Relaxed surfaces of Mg4B6O12S (I-43m)

Miller indices refer to the conventional cell with roughly a = 7.7 Å. A slab's termination, or an adsorbate's site, needn't be the most stable one. Unless it was free, the lattice is the bulk crystal's, which may come from another functional.

A (110) slab (24 B, 16 Mg, 48 O and 4 S atoms), relaxed in r2SCAN with the first 42 atoms held:
92
Lattice="7.6819 0 0 0 10.8638 0 0 0 25.1838" pbc="T T F"
S 3.841 0 10.633
O 7.146 1.576 10.633
Mg 5.226 1.959 10.633
Mg 1.385 3.473 10.633
O 3.306 3.856 10.633
S 0 5.432 10.633
O 3.306 7.008 10.633
Mg 1.385 7.391 10.633
Mg 5.226 8.905 10.633
O 7.146 9.288 10.633
B 0 1.358 11.991
B 3.841 4.074 11.991
B 3.841 6.79 11.991
B 0 9.506 11.991
O 0.535 0 12.209
O 1.114 2.307 12.182
O 4.955 3.125 12.182
O 4.376 5.432 12.209
O 4.955 7.738 12.182
O 1.114 8.557 12.182
Mg 2.456 0 12.592
Mg 6.297 5.432 12.592
O 6.567 1.549 12.94
O 2.727 3.883 12.94
O 2.727 6.981 12.94
O 6.567 9.314 12.94
B 1.92 2.716 13.349
B 5.761 2.716 13.349
B 1.92 8.148 13.349
B 5.761 8.148 13.349
O 2.727 1.549 13.758
O 6.567 3.883 13.758
O 6.567 6.981 13.758
O 2.727 9.314 13.758
Mg 6.297 0 14.106
Mg 2.456 5.432 14.106
O 4.376 0 14.489
O 4.955 2.307 14.516
O 1.114 3.125 14.516
O 0.535 5.432 14.489
O 1.114 7.738 14.516
O 4.955 8.557 14.516
Mg 0.496 0 7.181
O 2.115 1.413 7.285
O 2.115 9.45 7.285
O 6.632 3.77 7.414
O 6.632 7.094 7.414
B 2.059 2.484 8.134
B 2.059 8.38 8.134
B 6.134 2.831 8.161
B 6.134 8.033 8.161
O 6.709 1.503 8.273
O 2.867 3.575 8.259
Mg 6.3 5.432 8.3
O 2.867 7.288 8.259
O 6.709 9.361 8.273
Mg 2.753 0 8.507
O 4.348 5.432 8.975
O 5.057 3.07 9.081
O 5.057 7.794 9.081
O 0.673 0 9.165
O 1.106 2.338 9.16
B 3.858 4.06 9.214
B 3.858 6.803 9.214
O 1.106 8.526 9.16
B 0.04 1.337 9.333
B 0.04 9.527 9.333
B 7.678 4.05 14.648
B 7.678 6.814 14.648
B 3.836 1.349 14.697
B 3.836 9.514 14.697
S 7.678 0 16.107
O 3.335 1.508 16.075
Mg 1.409 1.931 16.128
O 7.12 3.864 16.069
S 3.924 5.432 16.071
O 7.12 7 16.069
Mg 1.409 8.933 16.128
O 3.335 9.356 16.075
Mg 5.186 3.367 16.175
Mg 5.186 7.497 16.175
B 0.277 4.207 17.109
B 0.277 6.657 17.109
B 4.179 1.261 17.258
B 4.179 9.603 17.258
O 1.412 3.566 17.385
O 1.412 7.297 17.385
O 4.877 2.282 17.699
O 4.877 8.582 17.699
O 4.15 0 17.797
O 0.109 5.432 17.792
Mg 2.271 5.432 17.751

A (411) slab (36 B, 24 Mg, 72 O and 6 S atoms), relaxed in r2SCAN with the first 50 atoms held:
138
Lattice="10.8638 0 0 -5.4319 11.5228 0 0 0 26.2139" pbc="T T F"
O -3.125 9.514 11.277
O 3.125 9.514 11.277
B 4.074 6.402 11.359
B 6.79 6.402 11.359
O -1.549 4.364 11.82
O 1.549 4.364 11.82
S 0 7.682 11.811
O 5.432 9.346 11.832
Mg 5.432 3.946 11.96
O 3.125 0.191 12.055
O 7.738 0.191 12.055
O 3.883 5.136 12.093
O 6.981 5.136 12.093
Mg 1.959 1.742 12.316
Mg 8.905 1.742 12.316
O 3.856 7.503 12.316
O 7.008 7.503 12.316
B -4.074 8.962 12.264
B 4.074 8.962 12.264
Mg 0 5.373 12.464
O 0 11.496 12.592
B 2.716 4.481 12.717
B 8.148 4.481 12.717
O 3.125 3.113 13.088
O 7.738 3.113 13.088
B 4.074 0 13.169
B 6.79 0 13.169
S 0 1.28 13.622
O 5.432 2.945 13.643
O -3.883 9.485 13.631
O 3.883 9.485 13.631
Mg 0 9.067 13.77
O -2.307 5.312 13.866
O 2.307 5.312 13.866
O -1.549 10.257 13.904
O 1.549 10.257 13.904
O 3.856 1.102 14.127
O 7.008 1.102 14.127
B 4.074 2.561 14.075
B 6.79 2.561 14.075
Mg 3.473 6.863 14.127
Mg 7.391 6.863 14.127
Mg 5.432 10.495 14.275
O 0 5.094 14.403
B -2.716 9.602 14.527
B 2.716 9.602 14.527
O -2.307 8.234 14.898
O 2.307 8.234 14.898
B -1.358 5.121 14.98
B 1.358 5.121 14.98
O 0 7.874 7.358
B -1.151 7.666 8.087
B 1.151 7.666 8.087
O 3.785 5.266 8.172
O 7.079 5.266 8.172
O 0 10.299 8.243
O 2.258 1.655 8.338
O 8.606 1.655 8.338
O -1.541 6.397 8.31
O 1.541 6.397 8.31
Mg 0 5.1 8.487
Mg 3.365 3.143 8.556
Mg 7.499 3.143 8.556
O -1.747 8.732 8.781
O 1.747 8.732 8.781
Mg 5.432 5.766 8.894
B -1.125 9.992 8.971
B 1.125 9.992 8.971
O 0 1.083 9.055
B 2.789 5.605 9.092
B 8.074 5.605 9.092
B 1.383 1.39 9.36
B 9.48 1.39 9.36
O 2.14 4.381 9.442
O 8.724 4.381 9.442
S 5.432 2.737 9.803
O -1.436 10.736 10.038
O 1.436 10.736 10.038
O 0 4.191 10.112
O 3.133 6.523 10.191
O 7.73 6.523 10.191
O -3.707 11.505 10.173
O 3.707 11.505 10.173
Mg 5.432 10.789 10.312
O 1.536 2.364 10.539
O 9.327 2.364 10.539
B -1.332 3.772 10.519
B 1.332 3.772 10.519
Mg 5.432 0.487 10.727
O 5.432 6.388 10.753
Mg -2.097 8.017 10.773
Mg 2.097 8.017 10.773
B -2.717 10.891 10.939
B 2.717 10.891 10.939
O 3.948 3.064 15.419
O 6.915 3.064 15.419
S 5.432 6.402 15.432
Mg 0 2.828 15.494
O 0 8.047 15.498
O -1.596 3.859 15.662
O 1.596 3.859 15.662
O -3.116 10.452 15.651
O 3.116 10.452 15.651
O -1.6 6.215 15.93
O 1.6 6.215 15.93
B -1.371 7.647 15.88
B 1.371 7.647 15.88
Mg 3.618 0.416 16.101
Mg 7.246 0.416 16.101
O 5.432 10.341 16.138
B 2.839 3.343 16.335
B 8.025 3.343 16.335
Mg 5.432 4.079 16.489
O 2.354 1.884 16.774
O 8.51 1.884 16.774
B -4.11 10.301 16.76
B 4.11 10.301 16.76
O 0 1.754 17.18
O -1.738 8.242 17.198
O 1.738 8.242 17.198
B 1.3 1.174 17.271
B 9.563 1.174 17.271
O 3.356 4.126 17.356
O 7.508 4.126 17.356
S 0 11.136 17.413
O -4.005 9.057 17.493
O 4.005 9.057 17.493
Mg 5.432 7.534 17.693
B -3.048 8.09 17.663
B 3.048 8.09 17.663
O -3.914 11.428 17.655
O 3.914 11.428 17.655
Mg -2.12 5.574 17.875
Mg 2.12 5.574 17.875
Mg 0 8.635 18.07
O 3.519 6.954 18.198
O 7.345 6.954 18.198
S 0 6.22 18.971
